Relaxed structures: Fdd2 PtF4(110) on P63/mmc MoS2(0001)

1 cell of PtF4(110) on 4 of MoS2(0001), with [001] along [1-100]; the film is strained by −0.6% and −4.7% in the plane and +2.1% along its normal. The learned potential PET-MAD placed the film on the substrate, for up to three pairs of terminations. DFT then relaxed up to 6 Å on each side of the interface, with the rest of the substrate held and the rest of the film rigid, and the same atoms of each slab alone.

The interface (F48Mo16Pt12S32), relaxed in r2SCAN+rVV10:
108
Lattice="0 5.4989 0 -6.3495 0 0 0 0 60.48" pbc="T T F"
S -4.763 0.918 7.827
S -1.589 0.918 7.827
S -3.176 3.667 7.827
S -0.001 3.667 7.827
Mo -3.177 1.833 9.383
Mo -0.002 1.833 9.383
Mo -4.764 4.583 9.383
Mo -1.59 4.583 9.383
S -4.764 0.918 10.939
S -1.589 0.918 10.939
S -3.177 3.668 10.939
S -0.002 3.668 10.939
S -3.175 1.833 13.988
S 0 1.833 13.988
S -4.762 4.582 13.988
S -1.587 4.582 13.988
Mo -4.762 0.916 15.544
Mo -1.587 0.916 15.544
Mo -3.175 3.666 15.544
Mo 0 3.666 15.544
S -3.175 1.833 17.1
S 0 1.833 17.1
S -4.762 4.582 17.1
S -1.587 4.582 17.1
S -4.762 0.916 20.19
S -1.587 0.916 20.19
S -3.175 3.666 20.19
S 0 3.666 20.19
Mo -3.175 1.833 21.745
Mo 0 1.833 21.745
Mo -4.762 4.582 21.745
Mo -1.587 4.582 21.745
S -4.762 0.916 23.301
S -1.587 0.916 23.301
S -3.175 3.666 23.301
S 0 3.666 23.301
S -6.326 1.813 26.362
S -3.155 1.812 26.359
S -4.742 4.558 26.368
S -1.564 4.555 26.366
Mo -4.741 0.894 27.913
Mo -1.564 0.895 27.905
Mo -6.327 3.641 27.919
Mo -3.153 3.643 27.914
S -6.332 1.805 29.465
S -3.146 1.807 29.45
S -4.739 4.56 29.477
S -1.566 4.562 29.474
F -4.577 1.568 31.785
F -1.843 2.146 32.034
F -6.18 0.206 33.32
F -6.087 3.06 33.38
Pt -4.845 1.499 33.655
Pt -1.659 3.013 33.693
F -3.48 0.202 33.809
F -3.584 3.034 33.968
F -1.395 1.727 35.053
F -1.438 4.333 35.201
F -5.138 1.585 35.649
F -5.119 4.467 35.72
F -3.019 0.268 36.799
F -3.075 2.929 36.826
Pt -4.934 0.216 37.113
Pt -1.762 4.237 37.131
F -0.503 0.272 37.414
F -0.421 2.952 37.4
F -4.685 4.462 38.497
F -4.76 1.621 38.556
F -2.052 1.717 39.093
F -2.09 4.381 39.057
F -0.029 0.219 40.197
F -6.327 3.019 40.191
Pt -5.057 1.505 40.505
Pt -1.888 2.96 40.501
F -3.713 0.205 40.781
F -3.802 3.04 40.8
F -1.632 1.712 41.893
F -1.707 4.37 41.953
F -5.386 1.632 42.453
F -5.348 4.467 42.49
F -3.273 0.27 43.587
F -3.325 2.968 43.593
Pt -5.184 0.211 43.897
Pt -2.004 4.255 43.902
F -0.748 0.291 44.196
F -0.659 2.955 44.177
F -5.003 1.621 45.349
F -4.928 4.462 45.289
F -2.332 4.381 45.85
F -2.295 1.717 45.886
F -0.28 0.143 47
F -0.218 3.005 47.038
Pt -5.312 1.449 47.288
Pt -2.14 2.958 47.303
F -3.986 0.147 47.543
F -4.059 2.992 47.597
F -1.965 1.669 48.654
F -1.98 4.309 48.792
F -5.616 1.495 49.212
F -5.67 4.535 49.356
F -3.523 0.228 50.566
F -3.614 2.877 50.597
Pt -5.447 0.209 50.823
Pt -2.269 4.176 50.807
F -0.933 2.874 51.031
F -1.019 0.227 51.098
F -5.255 5.304 52.607
F -2.535 4.191 52.659
